Relaxed structures from a DFT study of interstitial H in Si (Fd-3m)

They can include metastable forms and reference structures, such as a clean host or a free molecule. Learned potentials proposed many of the starting structures, and made any amorphous part.

A periodic cell (HSi256, charge -1), relaxed in DD-r2SCAN (8.5% exact exchange):
257
Lattice="-10.8755 10.8755 10.8755 10.8755 -10.8755 10.8755 10.8755 10.8755 -10.8755" pbc="T T T"
Si 9.515 9.517 -9.516
Si 10.875 8.158 -8.157
Si 8.155 10.876 -8.156
Si 9.515 6.801 -6.794
Si 6.795 9.518 -6.797
Si 9.516 12.232 -6.793
Si 5.435 5.439 -5.437
Si 10.876 5.439 -5.437
Si 16.31 5.435 -5.427
Si 8.155 8.159 -5.436
Si 9.516 4.079 -4.078
Si 6.795 6.799 -4.077
Si 12.237 6.797 -4.078
Si 9.516 9.514 -4.076
Si 6.795 12.235 -4.08
Si 10.875 2.719 -2.718
Si 16.311 2.722 -2.717
Si 2.725 5.428 -2.718
Si 8.156 5.44 -2.719
Si 13.596 5.437 -2.717
Si 5.434 8.158 -2.72
Si 10.877 8.155 -2.717
Si 8.155 10.875 -2.721
Si 5.437 13.597 -2.72
Si 2.72 16.314 -2.72
Si 4.08 1.358 -1.358
Si 9.517 1.36 -1.358
Si 14.953 1.361 -1.358
Si 1.357 4.08 -1.353
Si 6.798 4.079 -1.359
Si 12.235 4.078 -1.358
Si 4.077 6.796 -1.358
Si 9.517 6.796 -1.357
Si 1.384 9.52 -1.354
Si 6.795 9.516 -1.361
Si 4.078 12.237 -1.364
Si 9.515 12.232 -1.362
Si -0.001 0.002 0
Si 5.438 -0.001 0.002
Si 10.875 0.001 0.004
Si 16.309 -0.001 0.004
Si 2.719 2.719 -0.001
Si 8.157 2.721 0
Si 13.592 2.718 0.005
Si 5.437 5.438 0
Si 10.874 5.434 0.004
Si 2.725 8.156 0.01
Si 8.156 8.158 -0.001
Si 5.435 10.875 -0.001
Si 2.718 13.595 -0.002
Si 8.155 13.59 -0.005
Si 2.713 19.032 -0.005
Si 9.516 -1.358 1.364
Si 14.946 -1.355 1.366
Si 1.36 1.359 1.361
Si 6.801 1.361 1.36
Si 12.233 1.359 1.368
Si 17.67 1.361 1.36
Si -1.357 4.073 1.365
Si 4.078 4.078 1.36
Si 9.519 4.072 1.366
Si 14.956 4.082 1.356
Si 1.357 6.792 1.359
Si 6.798 6.798 1.359
Si 12.235 6.796 1.36
Si 4.083 9.514 1.366
Si 9.516 9.516 1.359
Si 1.356 12.233 1.355
Si 6.795 12.233 1.357
Si -1.363 14.96 1.366
Si 4.077 14.953 1.359
Si 1.357 17.671 1.357
Si 10.885 -2.712 2.721
Si 16.313 -2.718 2.717
Si 2.719 0.001 2.72
Si 8.162 0.011 2.721
Si 13.578 -0.01 2.734
Si -0.002 2.715 2.723
Si 5.439 2.719 2.719
Si 10.864 2.704 2.734
Si 16.307 2.718 2.721
Si 2.719 5.439 2.72
Si 8.157 5.438 2.717
Si 13.592 5.433 2.721
Si 0 8.157 2.716
Si 5.442 8.156 2.724
Si 10.875 8.156 2.719
Si 2.717 10.876 2.718
Si 8.156 10.876 2.718
Si -0.001 13.594 2.718
Si 5.438 13.594 2.718
Si -2.72 16.319 2.724
Si 2.717 16.315 2.718
Si 14.953 -4.074 4.077
Si 1.36 -1.361 4.079
Si 6.791 -1.356 4.053
Si 12.202 -1.339 4.11
Si 9.535 1.328 4.11
Si 4.082 1.357 4.081
Si 14.944 1.359 4.08
Si 1.36 4.077 4.079
Si 6.801 4.079 4.077
Si 12.233 4.07 4.08
Si 17.67 4.078 4.077
Si -1.361 6.797 4.075
Si 4.08 6.796 4.081
Si 9.517 6.796 4.079
Si 14.953 6.796 4.077
Si 1.358 9.515 4.077
Si 6.799 9.517 4.081
Si 12.23 9.517 4.082
Si -1.362 12.235 4.077
Si 4.076 12.235 4.077
Si -4.081 14.956 4.081
Si 1.358 14.953 4.077
Si 6.791 14.955 4.08
Si 4.078 17.667 4.08
Si 10.873 -5.43 5.439
Si 2.721 -2.719 5.437
Si 8.129 -2.745 5.377
Si 13.592 -2.712 5.428
Si 0 -0.002 5.44
Si 5.444 -0.001 5.439
Si 16.309 0.001 5.437
Si -2.721 2.719 5.437
Si 2.719 2.719 5.438
Si 8.162 2.717 5.428
Si 13.578 2.704 5.448
Si -0.001 5.439 5.437
Si 5.438 5.436 5.439
Si 10.875 5.435 5.437
Si 16.309 5.434 5.439
Si -2.721 8.155 5.436
Si 2.719 8.158 5.438
Si 8.158 8.156 5.439
Si -5.438 10.875 5.437
Si -0.003 10.873 5.437
Si 5.437 10.877 5.438
Si -2.719 13.595 5.438
Si 2.714 13.59 5.439
Si 10.783 -0.091 5.529
Si 9.514 -6.795 6.798
Si 6.805 -4.069 6.79
Si 12.259 -4.083 6.794
Si 4.079 -1.36 6.798
Si 14.948 -1.358 6.796
Si 12.202 1.328 6.777
Si 1.36 1.359 6.799
Si 6.791 1.385 6.794
Si -1.361 4.079 6.797
Si 4.071 4.084 6.8
Si 9.516 4.074 6.796
Si 14.946 4.072 6.794
Si -4.081 6.796 6.795
Si 1.356 6.801 6.797
Si 6.798 6.796 6.798
Si 12.234 6.796 6.796
Si -6.798 9.516 6.797
Si -1.362 9.514 6.797
Si 4.078 9.517 6.798
Si 9.513 9.517 6.799
Si -4.076 12.232 6.797
Si 1.355 12.232 6.796
Si 6.796 12.238 6.798
Si -6.793 14.947 6.8
Si 4.072 14.949 6.794
Si 9.324 -1.55 6.988
H 8.343 -2.531 7.969
Si 10.876 -8.153 8.157
Si 8.161 -5.427 8.151
Si 5.447 -2.713 8.151
Si 10.936 -2.745 8.183
Si 2.721 0.001 8.157
Si 13.592 0.011 8.15
Si 8.129 0.062 8.184
Si -0.001 2.72 8.156
Si 5.427 2.726 8.157
Si 10.885 2.717 8.15
Si -2.719 5.44 8.156
Si 2.713 5.443 8.157
Si 8.157 5.435 8.156
Si -5.437 8.158 8.157
Si -0.002 8.159 8.158
Si 5.438 8.157 8.156
Si 10.873 8.156 8.155
Si -8.157 10.876 8.156
Si -2.718 10.875 8.158
Si 2.718 10.876 8.158
Si 8.154 10.878 8.158
Si -5.434 13.59 8.157
Si 9.515 -9.513 9.517
Si 6.804 -6.792 9.509
Si 4.083 -4.071 9.509
Si 9.522 -4.069 9.507
Si 1.362 -1.36 9.517
Si 6.805 -1.352 9.507
Si 4.078 1.358 9.522
Si 9.519 1.385 9.522
Si -4.079 4.079 9.514
Si 1.357 4.081 9.518
Si 6.795 4.078 9.517
Si 12.236 4.079 9.512
Si -6.798 6.798 9.514
Si -1.361 6.799 9.518
Si 4.078 6.799 9.516
Si 9.515 6.796 9.515
Si -4.078 9.516 9.518
Si 1.358 9.518 9.518
Si 6.795 9.518 9.518
Si 12.231 9.517 9.513
Si 8.154 -8.154 10.877
Si 5.441 -5.433 10.871
Si 10.864 -5.44 10.878
Si 2.721 -2.72 10.877
Si 8.161 -2.713 10.865
Si 0 0 10.875
Si 5.434 -0.01 10.878
Si 10.873 -0.001 10.868
Si 2.717 2.72 10.875
Si 8.155 2.726 10.886
Si -5.438 5.438 10.875
Si -0.002 5.439 10.878
Si 5.437 5.439 10.876
Si 10.874 5.436 10.874
Si -2.719 8.158 10.879
Si 2.72 8.158 10.875
Si 8.156 8.157 10.874
Si 6.804 -4.071 12.23
Si 4.072 -1.356 12.24
Si 9.514 -1.36 12.233
Si 1.358 1.361 12.236
Si 6.791 1.358 12.234
Si -1.363 4.072 12.23
Si 4.077 4.079 12.236
Si -4.08 6.796 12.236
Si 1.36 6.802 12.235
Si 6.797 6.799 12.235
Si -6.805 9.514 12.23
Si 8.154 -5.439 13.592
Si 5.436 -2.72 13.592
Si 2.714 0 13.599
Si 8.155 0.001 13.592
Si -0.001 2.72 13.595
Si 5.438 2.72 13.595
Si -2.72 5.428 13.588
Si 2.718 5.44 13.595
Si -5.449 8.156 13.588
Si -1.357 6.792 14.928
Si 6.796 -1.36 14.951
Si -1.362 1.361 14.954
Si 4.076 1.361 14.954
Si 1.356 4.083 14.956
Si 2.718 -2.719 16.313
Si -0.003 0.002 16.316
Si -2.72 2.722 16.312
Si 2.717 2.72 16.313
Si 1.358 1.361 17.674

A periodic cell (HSi256, charge +1), relaxed in r2SCAN:
257
Lattice="-10.8885 10.8885 10.8885 10.8885 -10.8885 10.8885 10.8885 10.8885 -10.8885" pbc="T T T"
Si 9.526 9.528 -9.527
Si 10.895 8.173 -8.168
Si 8.166 10.89 -8.167
Si 9.539 6.817 -6.803
Si 6.805 9.53 -6.806
Si 10.893 5.445 -5.447
Si 5.449 5.461 -5.439
Si 8.167 8.171 -5.447
Si 5.446 16.327 -5.441
Si 9.537 4.089 -4.077
Si 6.811 6.816 -4.077
Si 12.252 6.804 -4.088
Si 4.081 9.53 -4.083
Si 9.526 9.53 -4.088
Si 6.798 12.251 -4.09
Si 4.081 14.97 -4.082
Si 4.1 4.122 -4.045
Si 5.449 2.727 -2.705
Si 10.893 2.719 -2.721
Si 16.332 2.722 -2.721
Si 8.166 5.445 -2.721
Si 13.608 5.432 -2.734
Si 2.716 5.466 -2.7
Si 5.441 8.171 -2.721
Si 10.882 8.161 -2.732
Si 2.721 10.89 -2.722
Si 8.154 10.886 -2.734
Si 5.443 13.61 -2.721
Si 2.723 16.331 -2.721
Si 4.085 1.363 -1.352
Si 14.972 1.36 -1.361
Si 20.415 1.36 -1.359
Si 1.36 4.083 -1.357
Si 6.811 4.089 -1.35
Si 12.252 4.079 -1.362
Si 9.526 6.805 -1.361
Si 14.977 6.784 -1.382
Si 1.361 9.528 -1.361
Si 6.8 9.53 -1.362
Si 12.244 9.522 -1.378
Si 4.081 12.25 -1.361
Si 9.505 12.255 -1.382
Si 1.36 14.971 -1.361
Si 4.081 17.693 -1.359
Si 1.358 20.413 -1.355
Si 9.539 1.363 -1.349
Si 4.085 6.817 -1.349
Si -0.002 0.001 0.002
Si 5.445 -0.002 0.004
Si 10.895 -0.002 0.007
Si 16.333 0 0
Si 2.72 2.724 0.004
Si 8.167 2.719 0.005
Si 13.611 2.719 0
Si -0.002 5.445 0.002
Si 5.441 5.445 0.005
Si 10.882 5.434 -0.006
Si 16.333 5.441 0
Si 13.593 8.128 -0.038
Si 2.72 8.173 0.007
Si 8.155 8.161 -0.006
Si 0.002 10.89 -0.001
Si 5.441 10.89 0
Si 10.85 10.871 -0.038
Si 2.722 13.611 0
Si 8.162 13.611 0
Si 0.001 16.334 -0.001
Si 4.082 -1.362 1.363
Si 9.526 -1.36 1.362
Si 14.971 -1.359 1.36
Si 1.359 1.361 1.363
Si 6.805 1.36 1.364
Si 12.252 1.361 1.365
Si 17.694 1.361 1.36
Si -1.362 4.083 1.361
Si 4.081 4.083 1.364
Si 9.526 4.079 1.364
Si 14.973 4.079 1.36
Si 1.361 6.805 1.362
Si 6.8 6.804 1.364
Si 12.244 6.788 1.356
Si -1.356 9.525 1.359
Si 4.082 9.531 1.365
Si 9.51 9.522 1.356
Si 1.362 12.249 1.36
Si 6.801 12.251 1.36
Si -1.358 14.972 1.36
Si 4.082 14.972 1.36
Si 1.361 17.693 1.362
Si 5.445 -2.723 2.723
Si 10.887 -2.72 2.723
Si 16.334 -2.718 2.72
Si 2.723 0.001 2.722
Si 8.166 -0.001 2.724
Si 13.611 0 2.723
Si -0.001 2.723 2.723
Si 5.44 2.719 2.723
Si 10.888 2.719 2.724
Si 16.333 2.72 2.723
Si -2.722 5.443 2.724
Si 2.721 5.445 2.724
Si 8.154 5.432 2.72
Si 13.608 5.435 2.72
Si 10.849 8.128 2.705
Si 0.002 8.165 2.723
Si 5.441 8.166 2.724
Si -2.709 10.889 2.723
Si 2.721 10.89 2.723
Si 8.157 10.886 2.72
Si 0.004 13.612 2.72
Si 5.442 13.612 2.723
Si 2.723 16.333 2.722
Si -2.701 16.354 2.716
Si 4.083 -4.083 4.082
Si 9.526 -4.082 4.082
Si 14.973 -4.074 4.086
Si 1.364 -1.358 4.083
Si 6.805 -1.362 4.083
Si 12.248 -1.359 4.083
Si -1.362 1.362 4.082
Si 4.082 1.36 4.083
Si 9.527 1.36 4.084
Si 14.97 1.361 4.082
Si -4.083 4.081 4.082
Si 1.36 4.084 4.083
Si 6.798 4.076 4.085
Si 12.248 4.079 4.085
Si -1.36 6.805 4.082
Si 4.081 6.805 4.084
Si 9.505 6.784 4.089
Si 14.97 6.791 4.083
Si -4.072 9.527 4.074
Si 1.362 9.526 4.083
Si 6.801 9.526 4.085
Si 12.187 9.465 4.107
Si 4.083 12.248 4.082
Si 9.513 12.249 4.083
Si -1.352 12.252 4.086
Si -4.045 15.01 4.1
Si 1.363 14.972 4.082
Si 5.443 -5.444 5.444
Si 10.884 -5.442 5.446
Si 2.723 -2.722 5.442
Si 8.166 -2.722 5.445
Si 13.608 -2.718 5.446
Si -0.001 0.001 5.442
Si 5.445 0 5.443
Si 10.887 0 5.445
Si 16.329 0 5.441
Si -2.722 2.722 5.444
Si 2.722 2.723 5.443
Si 8.166 2.722 5.444
Si 13.61 2.72 5.445
Si 0 5.444 5.445
Si 5.443 5.445 5.444
Si 10.888 5.441 5.445
Si -2.721 8.163 5.446
Si 2.722 8.166 5.445
Si 8.162 8.166 5.445
Si 13.619 8.154 5.445
Si 0.004 10.887 5.446
Si 5.442 10.889 5.445
Si 10.876 10.898 5.445
Si -2.705 13.616 5.45
Si 2.722 13.607 5.441
Si 8.16 13.613 5.447
Si -5.382 10.864 5.507
Si 9.525 -6.806 6.805
Si 6.806 -4.084 6.804
Si 12.248 -4.08 6.806
Si 4.085 -1.362 6.801
Si 9.527 -1.361 6.805
Si 1.359 1.363 6.801
Si 6.806 1.36 6.803
Si 12.248 1.361 6.806
Si -1.362 4.085 6.804
Si 4.081 4.084 6.803
Si 9.526 4.081 6.807
Si -4.084 6.804 6.805
Si 1.36 6.805 6.805
Si 6.803 6.804 6.807
Si 12.247 6.803 6.809
Si -6.815 9.527 6.817
Si -1.358 9.527 6.806
Si 4.082 9.527 6.806
Si 9.525 9.525 6.809
Si 1.363 12.248 6.805
Si 6.803 12.248 6.807
Si -4.045 12.267 6.844
Si 4.085 14.965 6.799
Si 10.884 -8.164 8.169
Si 8.165 -5.444 8.167
Si 5.445 -2.722 8.163
Si 10.886 -2.72 8.167
Si 2.719 -0.002 8.157
Si 8.166 0.001 8.165
Si -0.001 2.723 8.163
Si 5.446 2.725 8.161
Si 10.888 2.722 8.167
Si -2.722 5.444 8.167
Si 2.723 5.445 8.165
Si 8.166 5.445 8.166
Si -5.443 8.163 8.169
Si 0.001 8.165 8.167
Si 5.444 8.167 8.167
Si 10.888 8.167 8.168
Si -8.166 10.889 8.18
Si -2.701 10.883 8.188
Si 2.723 10.888 8.167
Si 8.164 10.89 8.167
Si 6.806 -6.807 9.527
Si 9.527 -4.084 9.527
Si 6.808 -1.363 9.526
Si 4.082 1.36 9.514
Si 9.528 1.36 9.527
Si -4.086 4.085 9.527
Si 1.358 4.087 9.525
Si 6.804 4.083 9.526
Si -1.362 6.806 9.527
Si 4.081 6.807 9.527
Si 9.526 6.805 9.528
Si -4.084 9.527 9.531
Si 1.361 9.528 9.527
Si 6.804 9.527 9.527
Si 8.166 -8.166 10.889
Si 8.167 -2.722 10.889
Si 5.444 0.009 10.877
Si 2.731 2.723 10.877
Si 8.168 2.724 10.885
Si -5.445 5.444 10.889
Si 0 5.446 10.889
Si 5.446 5.446 10.885
Si -8.166 8.165 10.891
Si -2.722 8.165 10.89
Si 2.723 8.168 10.888
Si 8.167 8.168 10.887
Si 6.808 -4.085 12.248
Si 4.107 -1.424 12.187
Si 1.298 1.385 12.187
Si 6.817 1.352 12.249
Si -1.364 4.087 12.248
Si 4.073 4.095 12.249
Si -4.084 6.805 12.25
Si 1.358 6.811 12.247
Si 6.805 6.809 12.249
Si 2.487 -0.235 13.376
Si 5.444 -2.734 13.62
Si -0.012 2.723 13.62
Si 5.506 2.785 13.587
Si -2.724 5.445 13.612
Si 2.722 5.458 13.612
H 3.402 0.68 14.291
Si -4.086 4.084 14.971
Si 1.36 4.095 14.963
Si 4.317 1.596 15.207
Si 2.697 2.785 16.395
Si 1.36 1.352 17.706

A periodic cell (HSi256, charge -1), relaxed in r2SCAN:
257
Lattice="-10.8885 10.8885 10.8885 10.8885 -10.8885 10.8885 10.8885 10.8885 -10.8885" pbc="T T T"
Si 9.527 9.528 -9.528
Si 10.888 8.167 -8.167
Si 8.165 10.889 -8.166
Si 9.527 6.809 -6.802
Si 6.804 9.529 -6.805
Si 9.528 12.246 -6.802
Si 5.442 5.446 -5.443
Si 10.889 5.445 -5.444
Si 16.33 5.442 -5.434
Si 8.165 8.169 -5.443
Si 9.528 4.084 -4.083
Si 6.804 6.807 -4.083
Si 12.252 6.805 -4.083
Si 9.528 9.526 -4.081
Si 6.804 12.25 -4.085
Si 10.889 2.722 -2.721
Si 16.331 2.725 -2.72
Si 2.728 5.434 -2.721
Si 8.166 5.446 -2.723
Si 13.613 5.443 -2.72
Si 5.441 8.167 -2.723
Si 10.89 8.165 -2.721
Si 8.165 10.888 -2.724
Si 5.444 13.613 -2.723
Si 2.724 16.333 -2.723
Si 4.085 1.359 -1.359
Si 9.528 1.361 -1.36
Si 14.971 1.363 -1.36
Si 1.359 4.084 -1.355
Si 6.807 4.084 -1.361
Si 12.251 4.083 -1.36
Si 4.082 6.804 -1.36
Si 9.529 6.804 -1.359
Si 1.386 9.531 -1.356
Si 6.804 9.527 -1.362
Si 9.527 12.247 -1.364
Si 4.083 12.251 -1.365
Si -0.001 0.001 -0.001
Si 5.445 -0.001 0.002
Si 10.889 0.001 0.003
Si 16.329 0 0.004
Si 2.723 2.722 -0.001
Si 8.167 2.725 0
Si 13.609 2.721 0.005
Si 5.445 5.445 0
Si 10.887 5.441 0.004
Si 2.728 8.166 0.01
Si 8.166 8.167 -0.002
Si 5.442 10.888 -0.001
Si 2.722 13.611 -0.002
Si 8.165 13.606 -0.005
Si 2.717 19.054 -0.005
Si 9.528 -1.36 1.365
Si 14.965 -1.357 1.367
Si 1.362 1.361 1.362
Si 6.809 1.363 1.361
Si 12.248 1.36 1.37
Si 17.692 1.363 1.361
Si -1.358 4.078 1.366
Si 4.084 4.082 1.362
Si 9.531 4.077 1.367
Si 14.975 4.087 1.358
Si 1.359 6.8 1.36
Si 6.807 6.806 1.361
Si 12.251 6.804 1.361
Si 4.088 9.525 1.368
Si 9.528 9.527 1.361
Si 1.358 12.247 1.356
Si 6.803 12.248 1.359
Si -1.364 14.977 1.368
Si 4.082 14.971 1.36
Si 1.359 17.692 1.359
Si 10.898 -2.715 2.724
Si 16.333 -2.721 2.72
Si 2.723 0 2.723
Si 8.172 0.01 2.724
Si 13.595 -0.01 2.737
Si -0.001 2.718 2.726
Si 5.446 2.722 2.722
Si 10.878 2.708 2.737
Si 16.327 2.721 2.724
Si 2.723 5.445 2.723
Si 8.167 5.445 2.72
Si 13.609 5.439 2.724
Si 0.001 8.166 2.719
Si 5.449 8.166 2.727
Si 10.889 8.166 2.722
Si 2.721 10.889 2.721
Si 8.167 10.889 2.721
Si 0 13.61 2.721
Si 5.445 13.61 2.721
Si -2.723 16.338 2.727
Si 2.721 16.334 2.721
Si 14.971 -4.079 4.082
Si 1.362 -1.362 4.083
Si 6.799 -1.358 4.058
Si 12.218 -1.342 4.114
Si 9.546 1.33 4.114
Si 4.088 1.359 4.086
Si 14.963 1.36 4.084
Si 1.362 4.082 4.084
Si 6.809 4.083 4.082
Si 12.248 4.075 4.084
Si -1.362 6.805 4.08
Si 4.085 6.804 4.085
Si 9.528 6.804 4.083
Si 1.361 9.526 4.082
Si 6.808 9.528 4.086
Si 12.246 9.529 4.087
Si -1.363 12.25 4.082
Si 4.082 12.249 4.082
Si -4.085 14.974 4.085
Si 1.36 14.971 4.082
Si 6.799 14.973 4.085
Si 4.083 17.688 4.085
Si 10.887 -5.436 5.446
Si 2.725 -2.722 5.443
Si 8.14 -2.748 5.383
Si 13.609 -2.715 5.434
Si 0.001 -0.002 5.447
Si 5.451 -0.001 5.446
Si 16.329 0.001 5.444
Si -2.723 2.722 5.444
Si 2.723 2.722 5.444
Si 8.172 2.721 5.434
Si -0.001 5.445 5.443
Si 5.445 5.442 5.445
Si 10.889 5.441 5.444
Si 16.329 5.441 5.445
Si -2.724 8.165 5.442
Si 2.722 8.167 5.444
Si 8.168 8.166 5.445
Si -5.444 10.888 5.443
Si -0.003 10.886 5.443
Si 5.444 10.89 5.444
Si -2.722 13.611 5.444
Si 2.718 13.607 5.445
Si 10.799 -0.089 5.533
Si 13.595 2.708 5.454
Si 9.526 -6.803 6.806
Si 6.814 -4.074 6.798
Si 12.275 -4.088 6.802
Si 4.084 -1.362 6.806
Si 14.967 -1.36 6.804
Si 12.218 1.33 6.786
Si 1.362 1.361 6.807
Si 6.799 1.387 6.802
Si -1.362 4.084 6.805
Si 4.076 4.089 6.808
Si 9.528 4.079 6.804
Si 14.965 4.077 6.801
Si -4.085 6.804 6.803
Si 1.358 6.809 6.805
Si 6.806 6.804 6.806
Si 12.249 6.804 6.804
Si -6.805 9.527 6.805
Si -1.363 9.526 6.804
Si 4.083 9.528 6.806
Si 9.525 9.528 6.807
Si -4.08 12.247 6.805
Si 1.357 12.246 6.804
Si 6.804 12.253 6.806
Si -6.8 14.965 6.808
Si 4.078 14.967 6.802
Si 9.341 -1.547 6.991
H 8.36 -2.528 7.972
Si 10.889 -8.163 8.167
Si 8.172 -5.434 8.161
Si 5.454 -2.716 8.161
Si 10.949 -2.748 8.193
Si 2.725 0.001 8.167
Si 13.609 0.01 8.16
Si 8.14 0.061 8.193
Si 0 2.723 8.166
Si 5.433 2.729 8.167
Si 10.898 2.721 8.16
Si -2.722 5.446 8.166
Si 2.717 5.45 8.167
Si 8.167 5.441 8.165
Si -5.443 8.167 8.166
Si -0.002 8.169 8.167
Si 5.445 8.167 8.166
Si 10.887 8.166 8.164
Si -8.166 10.889 8.166
Si -2.721 10.888 8.167
Si 2.722 10.889 8.167
Si 8.164 10.891 8.168
Si -5.439 13.606 8.167
Si 9.527 -9.524 9.528
Si 6.812 -6.8 9.52
Si 4.088 -4.076 9.52
Si 9.534 -4.074 9.519
Si 1.364 -1.361 9.528
Si 6.814 -1.354 9.519
Si 4.083 1.36 9.533
Si 9.53 1.387 9.533
Si -4.083 4.084 9.525
Si 1.359 4.086 9.529
Si 6.804 4.083 9.529
Si 12.251 4.083 9.523
Si -6.805 6.806 9.525
Si -1.362 6.807 9.529
Si 4.083 6.808 9.527
Si 9.526 6.804 9.526
Si -4.082 9.527 9.529
Si 1.361 9.529 9.529
Si 6.803 9.53 9.529
Si 12.246 9.528 9.524
Si 8.164 -8.163 10.89
Si 5.449 -5.439 10.884
Si 10.878 -5.447 10.891
Si 2.725 -2.723 10.89
Si 8.172 -2.716 10.878
Si 0.001 0 10.888
Si 5.441 -0.01 10.891
Si 10.887 -0.001 10.881
Si 2.721 2.723 10.888
Si 8.165 2.729 10.899
Si -5.444 5.445 10.888
Si -0.001 5.446 10.891
Si 5.444 5.445 10.888
Si 10.887 5.442 10.887
Si -2.722 8.167 10.892
Si 2.724 8.168 10.888
Si 8.167 8.167 10.887
Si 6.812 -4.076 12.244
Si 9.526 -1.362 12.248
Si 6.799 1.36 12.249
Si -1.364 4.077 12.244
Si 1.362 6.81 12.249
Si 6.805 6.808 12.249
Si -6.812 9.525 12.244
Si 4.078 -1.358 12.255
Si 1.36 1.363 12.251
Si 4.082 4.084 12.25
Si -4.085 6.804 12.25
Si 8.164 -5.445 13.608
Si 5.443 -2.723 13.608
Si 2.718 0 13.615
Si 8.166 0.001 13.608
Si 0 2.724 13.611
Si 5.445 2.723 13.611
Si -2.723 5.434 13.604
Si 2.722 5.446 13.611
Si -5.455 8.166 13.604
Si -1.358 6.8 14.946
Si 6.803 -6.805 14.97
Si 4.082 -4.084 14.97
Si 6.804 -1.361 14.969
Si -1.363 1.363 14.972
Si 4.082 1.363 14.972
Si 1.358 4.088 14.974
Si 2.722 -2.723 16.332
Si -0.003 0.002 16.335
Si -2.723 2.725 16.332
Si 2.721 2.724 16.333
Si 1.36 1.363 17.695
